Relaxed structures from a DFT study of these cases:
- 1,2,4-triazole adsorbed on amorphous SiO2 with 4.1 OH per nm²
- the reaction OH* + triazole → C2H2N3* + H2O (triazole = 1,2,4-triazole) on amorphous SiO2 with 4.1 OH per nm²
- the reaction triazole → C2H2N3* + H* (by N-H scission, opening one of the surface's Si-O bonds; triazole = 1,2,4-triazole) on amorphous SiO2 with 4.1 OH per nm²

They can include metastable forms and reference structures, such as a clean host or a free molecule. Learned potentials proposed many of the starting structures, and made any amorphous part.

A slab (C2H15N3O60Si29), relaxed in r2SCAN+rVV10 with the first 34 atoms held:
109
Lattice="12.0481 0 0 -0.1842 12.0409 0 0 0 30" pbc="T T F"
H 6.495 8.504 6
H 1.397 2.37 6.221
H 5.891 4.253 6.189
H 11.44 11.547 6.236
O 0.269 11.59 6.618
O 0.771 2.226 6.933
O 8.161 3.645 7.092
H 10.634 4.226 7.212
Si 6.606 3.958 7.436
Si 6.571 8.685 7.449
Si 0.771 0.764 7.654
O 7.192 10.182 7.744
H 2.94 4.14 7.884
Si 9.444 3.98 8.027
O 5.941 2.668 8.148
O 7.549 7.546 8.092
O 5.076 8.57 8.086
O 2.237 0.405 8.21
O 6.488 5.182 8.481
O 9.145 0.083 8.704
O 11.695 0.874 8.784
O 9.067 5.368 8.81
O 3.884 10.753 8.875
O 9.703 2.679 8.951
Si 7.654 6.183 8.968
Si 7.948 10.878 9
Si 3.326 0.06 9.346
Si 10.2 1.178 9.301
Si 4.285 9.267 9.312
O 8.806 9.659 9.647
O 2.968 8.441 9.835
O 6.863 11.426 10.101
O 5.329 9.28 10.562
O 2.308 11.819 10.685
Si 3.023 4.299 9.327
O 3.057 5.896 9.447
O 4.472 1.159 9.656
Si 5.361 2.509 9.66
O 4.382 3.737 9.994
O 1.804 3.618 10.151
O 7.322 6.449 10.526
Si 2.861 7.017 10.56
O 6.54 2.604 10.773
O 10.343 1.096 10.902
O 1.4 6.775 11.222
Si 9.169 9.474 11.225
O 11.727 3.279 11.538
O 10.638 10.039 11.506
O 4.124 7.037 11.59
O 9.037 3.178 11.737
Si 1.293 3.328 11.664
Si 7.083 11.503 11.707
O 8.998 7.965 11.756
Si 10.448 2.37 11.91
Si 4.975 8.396 11.922
Si 7.608 2.441 11.977
Si 7.669 7.054 11.979
Si 1.99 0.299 12.128
O 7.958 0.865 12.068
O 8.124 10.342 12.111
O 1.962 1.937 12.212
O 0.294 11.848 12.334
O 6.404 7.936 12.524
O 1.674 4.596 12.637
Si 1.142 6.145 12.696
O 5.823 11.363 12.71
Si 11.384 10.651 12.801
O 4.006 9.264 12.879
O 7.979 5.911 13.063
O 11.673 6.198 13.268
O 2.715 11.613 13.259
O 10.723 1.842 13.4
O 0.211 9.411 13.351
O 7.067 2.822 13.455
O 1.908 7.226 13.658
O 10.324 11.291 13.868
Si 3.359 10.289 13.957
Si 1.116 8.5 14.331
H 7.86 10.232 14.268
Si 5.924 11.354 14.366
Si 10.26 0.748 14.493
Si 8.565 5.607 14.544
O 9.288 4.143 14.587
Si 7.343 1.956 14.825
O 6.183 0.83 14.902
O 8.734 1.119 14.875
Si 11.3 6.479 14.859
O 9.705 6.709 14.936
O 2.277 9.485 14.874
O 7.137 10.424 14.873
O 4.532 10.772 14.939
H 10.166 4.123 14.998
O 0.08 7.8 15.369
H 6.434 5.69 15.551
O 11.687 5.174 15.736
O 7.401 5.581 15.662
O 11.197 0.83 15.811
N 4.617 5.213 15.83
C 3.404 5.731 15.85
H 3.241 6.795 15.818
C 3.065 3.656 15.931
N 4.378 3.883 15.885
N 2.409 4.809 15.908
H 0.611 5.001 15.86
H 2.63 2.671 15.975
H 5.176 3.248 15.959
O 7.052 2.885 16.116
H 7.368 3.809 16.099
H 10.896 1.374 16.54

A slab (C2H15N3O60Si29), relaxed in r2SCAN+rVV10 with the first 34 atoms held:
109
Lattice="12.0481 0 0 -0.1842 12.0409 0 0 0 30" pbc="T T F"
H 6.495 8.504 6
H 1.397 2.37 6.221
H 5.891 4.253 6.189
H 11.44 11.547 6.236
O 0.269 11.59 6.618
O 0.771 2.226 6.933
O 8.161 3.645 7.092
H 10.634 4.226 7.212
Si 6.606 3.958 7.436
Si 6.571 8.685 7.449
Si 0.771 0.764 7.654
O 7.192 10.182 7.744
H 2.94 4.14 7.884
Si 9.444 3.98 8.027
O 5.941 2.668 8.148
O 7.549 7.546 8.092
O 5.076 8.57 8.086
O 2.237 0.405 8.21
O 6.488 5.182 8.481
O 9.145 0.083 8.704
O 11.695 0.874 8.784
O 9.067 5.368 8.81
O 3.884 10.753 8.875
O 9.703 2.679 8.951
Si 7.654 6.183 8.968
Si 7.948 10.878 9
Si 3.326 0.06 9.346
Si 10.2 1.178 9.301
Si 4.285 9.267 9.312
O 8.806 9.659 9.647
O 2.968 8.441 9.835
O 6.863 11.426 10.101
O 5.329 9.28 10.562
O 2.308 11.819 10.685
Si 3.017 4.295 9.325
O 3.035 5.89 9.456
O 4.47 1.161 9.658
Si 5.36 2.511 9.662
O 4.377 3.739 9.995
O 1.798 3.59 10.131
O 7.32 6.449 10.523
Si 2.855 7.02 10.563
O 6.523 2.612 10.795
O 10.337 1.097 10.902
O 1.393 6.793 11.227
Si 9.172 9.474 11.223
O 11.713 3.285 11.519
O 10.644 10.033 11.502
Si 1.278 3.321 11.642
O 4.124 7.033 11.586
O 9.002 7.965 11.75
Si 7.082 11.499 11.709
O 9.023 3.172 11.763
Si 10.441 2.371 11.91
Si 4.978 8.391 11.922
Si 7.593 2.436 11.999
Si 7.677 7.05 11.976
Si 1.989 0.291 12.129
O 7.951 0.864 12.063
O 8.13 10.344 12.109
O 1.948 1.934 12.213
O 0.301 11.828 12.34
O 6.407 7.926 12.522
O 1.674 4.594 12.602
Si 1.144 6.145 12.694
O 5.829 11.358 12.719
Si 11.39 10.629 12.804
O 4.005 9.263 12.873
O 8.013 5.9 13.042
O 11.682 6.182 13.281
O 0.213 9.385 13.35
O 2.726 11.62 13.26
O 10.757 1.834 13.388
O 7.034 2.799 13.484
O 1.92 7.209 13.665
O 10.329 11.271 13.871
Si 3.365 10.287 13.956
H 5.023 3.412 14.279
Si 1.127 8.483 14.335
H 7.881 10.242 14.285
Si 5.934 11.34 14.379
Si 10.285 0.746 14.476
O 9.317 4.125 14.539
Si 8.588 5.583 14.528
O 8.744 1.063 14.829
H 2.584 2.743 14.813
N 4.325 3.968 14.759
O 6.201 0.81 14.923
Si 7.369 1.932 14.869
Si 11.319 6.456 14.876
O 2.275 9.488 14.868
O 7.135 10.388 14.875
O 4.537 10.761 14.94
H 10.145 4.064 15.039
O 9.722 6.678 14.96
C 3.059 3.678 15.064
N 4.636 5.212 15.191
H 6.43 5.626 15.352
O 0.091 7.787 15.376
O 7.38 5.568 15.6
N 2.502 4.705 15.691
C 3.509 5.615 15.747
O 11.25 0.971 15.756
O 11.718 5.158 15.754
H 0.63 4.947 15.852
H 7.363 3.8 16.123
O 7.168 2.848 16.163
H 3.413 6.588 16.201
H 11.027 0.562 16.593

A slab (C2H15N3O60Si29), relaxed in r2SCAN+rVV10 with the first 34 atoms held:
109
Lattice="12.0481 0 0 -0.1842 12.0409 0 0 0 30" pbc="T T F"
H 6.495 8.504 6
H 1.397 2.37 6.221
H 5.891 4.253 6.189
H 11.44 11.547 6.236
O 0.269 11.59 6.618
O 0.771 2.226 6.933
O 8.161 3.645 7.092
H 10.634 4.226 7.212
Si 6.606 3.958 7.436
Si 6.571 8.685 7.449
Si 0.771 0.764 7.654
O 7.192 10.182 7.744
H 2.94 4.14 7.884
Si 9.444 3.98 8.027
O 5.941 2.668 8.148
O 7.549 7.546 8.092
O 5.076 8.57 8.086
O 2.237 0.405 8.21
O 6.488 5.182 8.481
O 9.145 0.083 8.704
O 11.695 0.874 8.784
O 9.067 5.368 8.81
O 3.884 10.753 8.875
O 9.703 2.679 8.951
Si 7.654 6.183 8.968
Si 7.948 10.878 9
Si 3.326 0.06 9.346
Si 10.2 1.178 9.301
Si 4.285 9.267 9.312
O 8.806 9.659 9.647
O 2.968 8.441 9.835
O 6.863 11.426 10.101
O 5.329 9.28 10.562
O 2.308 11.819 10.685
Si 3.01 4.291 9.329
O 3.013 5.887 9.458
O 4.472 1.163 9.663
Si 5.364 2.516 9.668
O 4.378 3.743 9.99
O 1.799 3.578 10.143
O 7.322 6.421 10.536
Si 2.853 7.018 10.568
O 6.53 2.628 10.803
O 10.351 1.095 10.903
Si 9.193 9.472 11.216
O 1.408 6.788 11.266
O 10.68 9.997 11.497
O 11.732 3.266 11.572
O 4.135 7.029 11.575
Si 1.301 3.31 11.664
O 8.997 7.961 11.717
Si 7.106 11.495 11.704
O 9.044 3.182 11.78
Si 10.448 2.357 11.924
Si 4.964 8.398 11.91
O 7.96 0.868 12.033
Si 7.606 2.443 12.005
Si 7.657 7.077 11.97
Si 2.005 0.279 12.137
O 8.176 10.365 12.105
O 1.952 1.912 12.22
O 0.333 11.779 12.378
O 6.407 7.993 12.495
O 1.717 4.574 12.62
Si 1.188 6.119 12.734
O 5.861 11.335 12.727
O 3.972 9.266 12.844
Si 11.423 10.565 12.811
O 7.949 6.04 13.165
O 11.728 6.141 13.327
O 2.759 11.637 13.28
O 10.701 1.808 13.416
O 0.225 9.308 13.363
O 7.113 2.772 13.511
O 1.98 7.175 13.699
O 10.364 11.215 13.877
Si 3.361 10.272 13.952
Si 1.167 8.439 14.363
Si 5.935 11.297 14.378
Si 10.255 0.672 14.474
H 7.997 10.429 14.527
Si 8.274 6.421 14.729
O 8.697 0.929 14.796
Si 11.22 6.55 14.845
O 9.732 7.153 14.751
O 6.164 0.767 14.933
Si 7.352 1.872 14.865
O 2.276 9.493 14.875
O 7.111 10.296 14.884
O 4.552 10.7 14.938
H 3.795 1.835 15.161
H 7.037 8.274 15.156
H 1.21 1.791 15.407
N 3.188 2.619 15.355
O 7.142 7.342 15.392
O 0.17 7.724 15.421
C 1.858 2.65 15.495
N 3.722 3.845 15.537
O 8.416 5.056 15.603
O 11.159 0.789 15.815
N 1.482 3.891 15.773
C 2.659 4.579 15.787
H -0.038 4.675 15.844
O 11.182 5.246 15.796
H 9.338 4.886 15.874
H 2.726 5.637 15.983
H 7.55 3.7 16.079
O 7.314 2.756 16.187
H 10.82 1.32 16.539

A slab (C2H15N3O60Si29), relaxed in r2SCAN+rVV10 with the first 34 atoms held:
109
Lattice="12.0481 0 0 -0.1842 12.0409 0 0 0 30" pbc="T T F"
H 6.495 8.504 6
H 1.397 2.37 6.221
H 5.891 4.253 6.189
H 11.44 11.547 6.236
O 0.269 11.59 6.618
O 0.771 2.226 6.933
O 8.161 3.645 7.092
H 10.634 4.226 7.212
Si 6.606 3.958 7.436
Si 6.571 8.685 7.449
Si 0.771 0.764 7.654
O 7.192 10.182 7.744
H 2.94 4.14 7.884
Si 9.444 3.98 8.027
O 5.941 2.668 8.148
O 7.549 7.546 8.092
O 5.076 8.57 8.086
O 2.237 0.405 8.21
O 6.488 5.182 8.481
O 9.145 0.083 8.704
O 11.695 0.874 8.784
O 9.067 5.368 8.81
O 3.884 10.753 8.875
O 9.703 2.679 8.951
Si 7.654 6.183 8.968
Si 7.948 10.878 9
Si 3.326 0.06 9.346
Si 10.2 1.178 9.301
Si 4.285 9.267 9.312
O 8.806 9.659 9.647
O 2.968 8.441 9.835
O 6.863 11.426 10.101
O 5.329 9.28 10.562
O 2.308 11.819 10.685
Si 3.008 4.294 9.328
O 3.007 5.891 9.455
O 4.472 1.165 9.664
Si 5.365 2.52 9.673
O 4.377 3.748 9.986
O 1.8 3.587 10.15
O 7.346 6.431 10.54
Si 2.843 7.018 10.569
O 6.516 2.649 10.827
O 10.349 1.093 10.901
Si 9.201 9.495 11.213
O 1.396 6.777 11.266
O 10.689 10.03 11.456
O 11.742 3.25 11.576
O 4.129 7.024 11.574
Si 1.309 3.304 11.671
O 9.022 7.986 11.73
Si 7.104 11.495 11.708
O 9.048 3.189 11.763
Si 10.447 2.354 11.92
Si 4.964 8.391 11.905
O 7.958 0.873 12.006
Si 7.616 2.445 12.009
Si 7.683 7.098 11.97
Si 2.017 0.292 12.136
O 8.182 10.375 12.103
O 1.991 1.924 12.224
O 0.326 11.833 12.334
O 6.409 7.985 12.488
O 1.707 4.568 12.637
Si 1.149 6.103 12.728
O 5.862 11.344 12.74
Si 11.467 10.581 12.755
O 3.977 9.243 12.858
O 8.003 6.081 13.172
O 0.315 9.329 13.233
O 11.684 6.114 13.321
O 2.742 11.603 13.268
O 10.674 1.807 13.415
O 7.187 2.741 13.546
O 1.933 7.154 13.707
O 10.45 11.17 13.884
Si 3.347 10.256 13.952
Si 1.128 8.446 14.318
Si 5.92 11.318 14.393
Si 10.32 0.626 14.458
O 8.727 0.743 14.723
Si 8.182 6.37 14.775
Si 7.467 1.793 14.866
Si 11.345 6.383 14.926
O 2.266 9.459 14.877
O 7.125 10.346 14.908
O 4.547 10.681 14.936
H 7.99 10.774 14.898
O 6.208 0.773 14.971
H 7.369 8.568 14.977
O 9.756 6.501 15.1
O 7.322 7.646 15.285
O 0.037 7.809 15.332
H 3.49 3.753 15.377
H 6.559 5.09 15.52
N 4.831 5.365 15.539
O 7.548 5.139 15.612
C 3.659 4.773 15.684
O 11.202 0.771 15.8
O 11.923 5.199 15.848
N 4.612 6.602 16.036
H 5.38 7.271 16.017
H 7.75 3.62 16.089
H 0.823 5.268 16.099
O 7.667 2.644 16.194
N 2.709 5.561 16.244
H 11.145 1.591 16.295
C 3.348 6.705 16.454
H 2.933 7.604 16.881

A slab (C2H15N3O60Si29), relaxed in r2SCAN+rVV10 with the first 34 atoms held:
109
Lattice="12.0481 0 0 -0.1842 12.0409 0 0 0 30" pbc="T T F"
H 6.495 8.504 6
H 1.397 2.37 6.221
H 5.891 4.253 6.189
H 11.44 11.547 6.236
O 0.269 11.59 6.618
O 0.771 2.226 6.933
O 8.161 3.645 7.092
H 10.634 4.226 7.212
Si 6.606 3.958 7.436
Si 6.571 8.685 7.449
Si 0.771 0.764 7.654
O 7.192 10.182 7.744
H 2.94 4.14 7.884
Si 9.444 3.98 8.027
O 5.941 2.668 8.148
O 7.549 7.546 8.092
O 5.076 8.57 8.086
O 2.237 0.405 8.21
O 6.488 5.182 8.481
O 9.145 0.083 8.704
O 11.695 0.874 8.784
O 9.067 5.368 8.81
O 3.884 10.753 8.875
O 9.703 2.679 8.951
Si 7.654 6.183 8.968
Si 7.948 10.878 9
Si 3.326 0.06 9.346
Si 10.2 1.178 9.301
Si 4.285 9.267 9.312
O 8.806 9.659 9.647
O 2.968 8.441 9.835
O 6.863 11.426 10.101
O 5.329 9.28 10.562
O 2.308 11.819 10.685
Si 3.026 4.301 9.327
O 3.058 5.897 9.447
O 4.471 1.16 9.657
Si 5.362 2.508 9.66
O 4.386 3.738 9.994
O 1.808 3.618 10.15
O 7.324 6.448 10.526
Si 2.859 7.018 10.561
O 6.54 2.601 10.775
O 10.347 1.101 10.902
O 1.398 6.776 11.221
Si 9.167 9.473 11.225
O 11.728 3.291 11.526
O 10.635 10.043 11.507
O 4.122 7.038 11.592
O 9.037 3.181 11.736
Si 1.294 3.332 11.661
Si 7.084 11.504 11.707
O 8.999 7.963 11.755
Si 10.452 2.38 11.903
Si 4.976 8.396 11.922
Si 7.611 2.439 11.977
Si 7.671 7.051 11.98
Si 1.987 0.3 12.126
O 7.966 0.863 12.061
O 8.12 10.338 12.111
O 1.957 1.938 12.209
O 0.293 11.848 12.336
O 6.404 7.933 12.524
O 1.676 4.598 12.636
Si 1.142 6.147 12.697
O 5.825 11.371 12.712
Si 11.377 10.656 12.803
O 4.01 9.267 12.879
O 7.983 5.909 13.065
O 11.675 6.197 13.274
O 2.714 11.616 13.258
O 10.74 1.855 13.392
O 0.202 9.416 13.358
O 7.072 2.813 13.457
O 1.906 7.232 13.655
O 10.313 11.3 13.865
Si 3.359 10.292 13.955
Si 1.112 8.503 14.331
H 7.859 10.235 14.267
Si 5.924 11.354 14.369
Si 10.271 0.77 14.482
Si 8.573 5.6 14.544
O 9.298 4.138 14.574
Si 7.351 1.95 14.829
O 6.188 0.826 14.912
O 8.737 1.1 14.866
Si 11.303 6.477 14.866
O 9.707 6.706 14.94
O 2.273 9.49 14.871
O 7.131 10.413 14.872
O 4.53 10.775 14.94
H 10.152 4.095 15.032
O 0.079 7.804 15.371
H 6.441 5.668 15.547
O 11.692 5.181 15.749
O 7.409 5.571 15.663
O 11.235 0.972 15.768
N 4.633 5.195 15.81
C 3.426 5.729 15.826
H 3.276 6.794 15.778
C 3.061 3.66 15.938
N 4.377 3.87 15.885
N 2.42 4.822 15.901
H 0.614 5.007 15.871
H 2.611 2.682 15.997
H 5.167 3.226 15.963
O 7.064 2.88 16.119
H 7.377 3.806 16.1
H 10.92 0.686 16.626

A slab (C2H15N3O60Si29), relaxed in r2SCAN+rVV10 with the first 34 atoms held:
109
Lattice="12.0481 0 0 -0.1842 12.0409 0 0 0 30" pbc="T T F"
H 6.495 8.504 6
H 1.397 2.37 6.221
H 5.891 4.253 6.189
H 11.44 11.547 6.236
O 0.269 11.59 6.618
O 0.771 2.226 6.933
O 8.161 3.645 7.092
H 10.634 4.226 7.212
Si 6.606 3.958 7.436
Si 6.571 8.685 7.449
Si 0.771 0.764 7.654
O 7.192 10.182 7.744
H 2.94 4.14 7.884
Si 9.444 3.98 8.027
O 5.941 2.668 8.148
O 7.549 7.546 8.092
O 5.076 8.57 8.086
O 2.237 0.405 8.21
O 6.488 5.182 8.481
O 9.145 0.083 8.704
O 11.695 0.874 8.784
O 9.067 5.368 8.81
O 3.884 10.753 8.875
O 9.703 2.679 8.951
Si 7.654 6.183 8.968
Si 7.948 10.878 9
Si 3.326 0.06 9.346
Si 10.2 1.178 9.301
Si 4.285 9.267 9.312
O 8.806 9.659 9.647
O 2.968 8.441 9.835
O 6.863 11.426 10.101
O 5.329 9.28 10.562
O 2.308 11.819 10.685
Si 3.024 4.297 9.327
O 3.035 5.892 9.459
O 4.468 1.163 9.659
Si 5.364 2.51 9.664
O 4.386 3.742 9.994
O 1.811 3.594 10.145
O 7.312 6.456 10.518
Si 2.855 7.021 10.568
O 6.528 2.605 10.797
O 10.344 1.094 10.9
O 1.395 6.789 11.238
Si 9.17 9.472 11.223
O 11.72 3.282 11.518
O 10.642 10.032 11.501
O 4.122 7.037 11.591
O 9.032 3.172 11.748
Si 1.283 3.324 11.651
O 9 7.962 11.749
Si 7.085 11.499 11.708
Si 10.446 2.37 11.906
Si 4.978 8.394 11.924
Si 7.605 2.433 11.997
Si 7.672 7.05 11.972
Si 1.989 0.292 12.128
O 7.964 0.86 12.057
O 8.128 10.339 12.11
O 1.951 1.937 12.232
O 0.299 11.834 12.332
O 6.407 7.929 12.524
O 1.663 4.593 12.626
Si 1.136 6.146 12.706
O 5.83 11.364 12.718
Si 11.392 10.632 12.798
O 4.005 9.266 12.876
O 8.004 5.887 13.022
O 11.67 6.186 13.286
O 0.225 9.391 13.336
O 2.72 11.62 13.264
O 10.758 1.835 13.386
O 7.073 2.794 13.485
O 1.911 7.206 13.681
O 10.339 11.272 13.871
Si 3.362 10.287 13.96
H 4.806 3.087 14.277
Si 1.12 8.489 14.338
H 7.872 10.229 14.284
Si 5.934 11.343 14.378
Si 10.29 0.746 14.475
O 9.315 4.135 14.535
Si 8.557 5.58 14.518
O 8.753 1.052 14.841
C 4.213 3.818 14.802
O 6.21 0.811 14.923
Si 7.381 1.934 14.87
Si 11.28 6.48 14.871
O 9.681 6.693 14.946
O 2.272 9.489 14.873
O 7.127 10.381 14.874
O 4.534 10.77 14.941
H 2.343 2.839 14.958
H 10.126 4.087 15.062
N 2.94 3.629 15.15
N 4.607 5.021 15.201
H 6.383 5.521 15.311
O 0.061 7.807 15.368
O 7.336 5.564 15.572
O 11.267 0.973 15.749
N 2.453 4.721 15.78
O 11.663 5.192 15.776
C 3.498 5.531 15.791
H 0.568 4.996 15.909
H 7.353 3.796 16.125
O 7.2 2.837 16.176
H 3.457 6.513 16.234
H 11.002 0.633 16.604

A slab (H12O60Si29), relaxed in r2SCAN+rVV10 with the first 34 atoms held:
101
Lattice="12.0481 0 0 -0.1842 12.0409 0 0 0 30" pbc="T T F"
H 6.495 8.504 6
H 1.397 2.37 6.221
H 5.891 4.253 6.189
H 11.44 11.547 6.236
O 0.269 11.59 6.618
O 0.771 2.226 6.933
O 8.161 3.645 7.092
H 10.634 4.226 7.212
Si 6.606 3.958 7.436
Si 6.571 8.685 7.449
Si 0.771 0.764 7.654
O 7.192 10.182 7.744
H 2.94 4.14 7.884
Si 9.444 3.98 8.027
O 5.941 2.668 8.148
O 7.549 7.546 8.092
O 5.076 8.57 8.086
O 2.237 0.405 8.21
O 6.488 5.182 8.481
O 9.145 0.083 8.704
O 11.695 0.874 8.784
O 9.067 5.368 8.81
O 3.884 10.753 8.875
O 9.703 2.679 8.951
Si 7.654 6.183 8.968
Si 7.948 10.878 9
Si 3.326 0.06 9.346
Si 10.2 1.178 9.301
Si 4.285 9.267 9.312
O 8.806 9.659 9.647
O 2.968 8.441 9.835
O 6.863 11.426 10.101
O 5.329 9.28 10.562
O 2.308 11.819 10.685
Si 3.013 4.296 9.33
O 3.023 5.892 9.46
O 4.47 1.162 9.657
Si 5.362 2.512 9.663
O 4.378 3.741 9.99
O 1.798 3.609 10.158
O 7.308 6.462 10.517
Si 2.859 7.021 10.57
O 6.535 2.615 10.784
O 10.346 1.095 10.902
Si 9.183 9.48 11.221
O 1.412 6.794 11.272
O 10.66 10.022 11.503
O 11.724 3.279 11.558
O 4.135 7.033 11.583
Si 1.291 3.316 11.672
O 9.003 7.968 11.744
Si 7.088 11.499 11.708
O 9.034 3.171 11.758
Si 10.445 2.361 11.922
Si 4.975 8.398 11.921
Si 7.598 2.44 11.997
Si 7.668 7.07 11.96
Si 2.003 0.289 12.136
O 7.951 0.865 12.06
O 8.147 10.353 12.106
O 1.956 1.925 12.213
O 0.318 11.814 12.359
O 6.406 7.941 12.528
O 1.685 4.582 12.65
Si 1.17 6.131 12.733
O 5.838 11.336 12.719
Si 11.401 10.618 12.81
O 3.993 9.251 12.874
O 7.988 5.913 13.025
O 11.701 6.161 13.323
O 2.747 11.614 13.257
O 10.731 1.815 13.404
O 0.215 9.36 13.355
O 7.06 2.81 13.477
O 1.931 7.185 13.727
O 10.335 11.26 13.872
Si 3.373 10.286 13.961
Si 1.142 8.487 14.355
H 7.943 10.319 14.354
Si 5.943 11.328 14.378
Si 10.253 0.722 14.491
Si 8.577 5.635 14.5
O 9.283 4.18 14.567
O 8.72 1.071 14.845
O 6.194 0.797 14.912
Si 7.333 1.942 14.853
Si 11.278 6.522 14.872
O 9.687 6.773 14.886
O 2.278 9.499 14.878
O 7.137 10.364 14.879
O 4.557 10.728 14.944
H 10.077 4.118 15.115
O 0.091 7.803 15.402
O 7.371 5.615 15.595
H 6.71 6.311 15.59
O 11.169 0.823 15.823
O 11.537 5.232 15.842
H 7.191 3.812 16.078
O 7.185 2.848 16.166
H 0.374 5.051 16.164
H 10.772 1.206 16.606

A slab (H12O60Si29), relaxed in r2SCAN+rVV10 with the first 34 atoms held:
101
Lattice="12.0481 0 0 -0.1842 12.0409 0 0 0 30" pbc="T T F"
H 6.495 8.504 6
H 1.397 2.37 6.221
H 5.891 4.253 6.189
H 11.44 11.547 6.235
O 0.269 11.591 6.618
O 0.771 2.226 6.933
O 8.161 3.645 7.092
H 10.633 4.226 7.212
Si 6.606 3.958 7.436
Si 6.571 8.685 7.449
Si 0.771 0.764 7.654
O 7.192 10.182 7.744
H 2.94 4.14 7.884
Si 9.444 3.98 8.027
O 5.941 2.668 8.148
O 7.549 7.546 8.092
O 5.076 8.57 8.086
O 2.237 0.405 8.21
O 6.488 5.182 8.481
O 9.145 0.083 8.704
O 11.695 0.874 8.784
O 9.067 5.368 8.81
O 3.884 10.753 8.875
O 9.703 2.679 8.951
Si 7.654 6.183 8.968
Si 7.948 10.878 9.001
Si 3.326 0.06 9.346
Si 10.2 1.178 9.301
Si 4.285 9.267 9.312
O 8.806 9.659 9.647
O 2.968 8.441 9.835
O 6.863 11.426 10.101
O 5.329 9.28 10.562
O 2.308 11.819 10.685
Si 3.018 4.295 9.329
O 3.018 5.892 9.453
O 4.471 1.165 9.66
Si 5.367 2.514 9.67
O 4.386 3.747 9.988
O 1.81 3.597 10.158
O 7.322 6.418 10.537
Si 2.855 7.018 10.567
O 6.53 2.624 10.81
O 10.352 1.095 10.902
Si 9.196 9.473 11.215
O 1.409 6.779 11.27
O 11.73 3.277 11.548
O 10.682 9.995 11.502
O 4.136 7.026 11.574
Si 1.298 3.309 11.669
O 9.001 7.96 11.714
Si 7.106 11.491 11.705
O 9.043 3.181 11.776
Si 10.452 2.364 11.913
Si 4.96 8.4 11.91
O 7.966 0.862 12.034
Si 7.609 2.435 12.011
Si 7.655 7.082 11.966
Si 2.011 0.279 12.143
O 8.179 10.362 12.104
O 1.947 1.913 12.218
O 0.335 11.78 12.374
O 6.407 7.998 12.489
O 1.688 4.569 12.651
Si 1.179 6.12 12.737
O 5.863 11.324 12.725
O 3.964 9.254 12.846
Si 11.426 10.572 12.814
O 7.94 6.052 13.172
O 11.712 6.141 13.338
O 2.765 11.619 13.268
O 10.727 1.83 13.405
O 0.225 9.31 13.366
O 7.133 2.758 13.522
O 1.964 7.17 13.71
O 10.369 11.221 13.884
Si 3.37 10.273 13.956
Si 1.173 8.449 14.367
Si 5.951 11.279 14.377
Si 10.303 0.7 14.471
H 8.013 10.414 14.481
Si 8.233 6.464 14.731
O 8.744 0.929 14.806
Si 11.195 6.599 14.829
O 9.704 7.182 14.758
O 6.224 0.73 14.949
Si 7.385 1.85 14.875
O 2.282 9.494 14.883
O 7.136 10.266 14.854
O 4.574 10.671 14.936
H 7.028 8.346 15.131
O 7.11 7.409 15.366
O 0.153 7.745 15.421
O 8.338 5.115 15.635
O 11.253 0.956 15.756
O 11.109 5.304 15.819
H 11.83 4.672 15.872
H 9.244 4.925 15.927
H 7.537 3.7 16.069
O 7.324 2.753 16.185
H 11.114 0.44 16.551

A slab (C2H13N3O59Si29), relaxed in r2SCAN+rVV10 with the first 34 atoms held:
106
Lattice="12.0481 0 0 -0.1842 12.0409 0 0 0 30" pbc="T T F"
H 6.495 8.504 6
H 1.397 2.37 6.221
H 5.891 4.253 6.189
H 11.44 11.547 6.235
O 0.269 11.591 6.618
O 0.771 2.226 6.933
O 8.161 3.645 7.092
H 10.633 4.226 7.212
Si 6.606 3.958 7.436
Si 6.571 8.685 7.449
Si 0.771 0.764 7.654
O 7.192 10.182 7.744
H 2.94 4.14 7.884
Si 9.444 3.98 8.027
O 5.941 2.668 8.148
O 7.549 7.546 8.092
O 5.076 8.57 8.086
O 2.237 0.405 8.21
O 6.488 5.182 8.481
O 9.145 0.083 8.704
O 11.695 0.874 8.784
O 9.067 5.368 8.81
O 3.884 10.753 8.875
O 9.703 2.679 8.951
Si 7.654 6.183 8.968
Si 7.948 10.878 9.001
Si 3.326 0.06 9.346
Si 10.2 1.178 9.301
Si 4.285 9.267 9.312
O 8.806 9.659 9.647
O 2.968 8.441 9.835
O 6.863 11.426 10.101
O 5.329 9.28 10.562
O 2.308 11.819 10.685
Si 3.012 4.3 9.329
O 2.985 5.893 9.472
O 4.465 1.17 9.66
Si 5.361 2.52 9.668
O 4.384 3.757 9.982
O 1.809 3.579 10.147
O 7.328 6.415 10.538
Si 2.841 7.025 10.586
O 6.514 2.627 10.817
O 10.359 1.101 10.895
Si 9.194 9.48 11.222
O 1.407 6.785 11.315
O 11.731 3.302 11.547
O 10.672 10.012 11.545
O 4.133 7.031 11.579
O 9.031 3.203 11.731
Si 1.303 3.313 11.662
O 9.004 7.964 11.708
Si 7.108 11.498 11.708
Si 10.44 2.394 11.867
Si 4.965 8.401 11.912
O 7.975 0.872 12.021
Si 7.609 2.443 12.002
Si 7.663 7.082 11.968
Si 2.016 0.277 12.144
O 8.18 10.372 12.106
O 1.929 1.911 12.222
O 0.346 11.768 12.392
O 6.411 7.995 12.486
O 1.716 4.559 12.648
O 5.873 11.344 12.739
Si 1.203 6.109 12.786
O 3.977 9.264 12.849
Si 11.448 10.558 12.85
O 7.963 6.059 13.175
O 10.684 1.828 13.348
O 2.779 11.631 13.267
O 11.764 6.081 13.446
O 0.234 9.287 13.387
O 7.172 2.764 13.525
O 1.996 7.172 13.739
Si 3.383 10.284 13.958
O 10.444 11.235 13.973
Si 10.293 0.722 14.438
Si 1.198 8.446 14.398
Si 5.958 11.302 14.394
Si 8.277 6.482 14.73
O 8.75 0.9 14.82
H 0.255 2.924 14.83
O 9.754 7.182 14.752
H 8.044 10.558 14.759
Si 7.403 1.863 14.885
Si 11.236 6.589 14.925
O 2.296 9.512 14.887
O 7.13 10.29 14.894
O 4.58 10.691 14.94
O 6.232 0.758 14.957
H 7.092 8.384 15.133
O 7.161 7.442 15.354
O 0.198 7.754 15.472
O 8.373 5.13 15.631
C -0.024 2.426 15.745
N 11.299 1.279 15.764
H 9.261 5 16.009
O 11.095 5.362 15.973
H 7.596 3.721 16.06
O 7.382 2.774 16.186
H 11.789 4.841 16.406
N 0.259 2.831 16.961
N 11.101 0.919 17.072
C 11.722 1.869 17.737
H 11.758 1.877 18.814
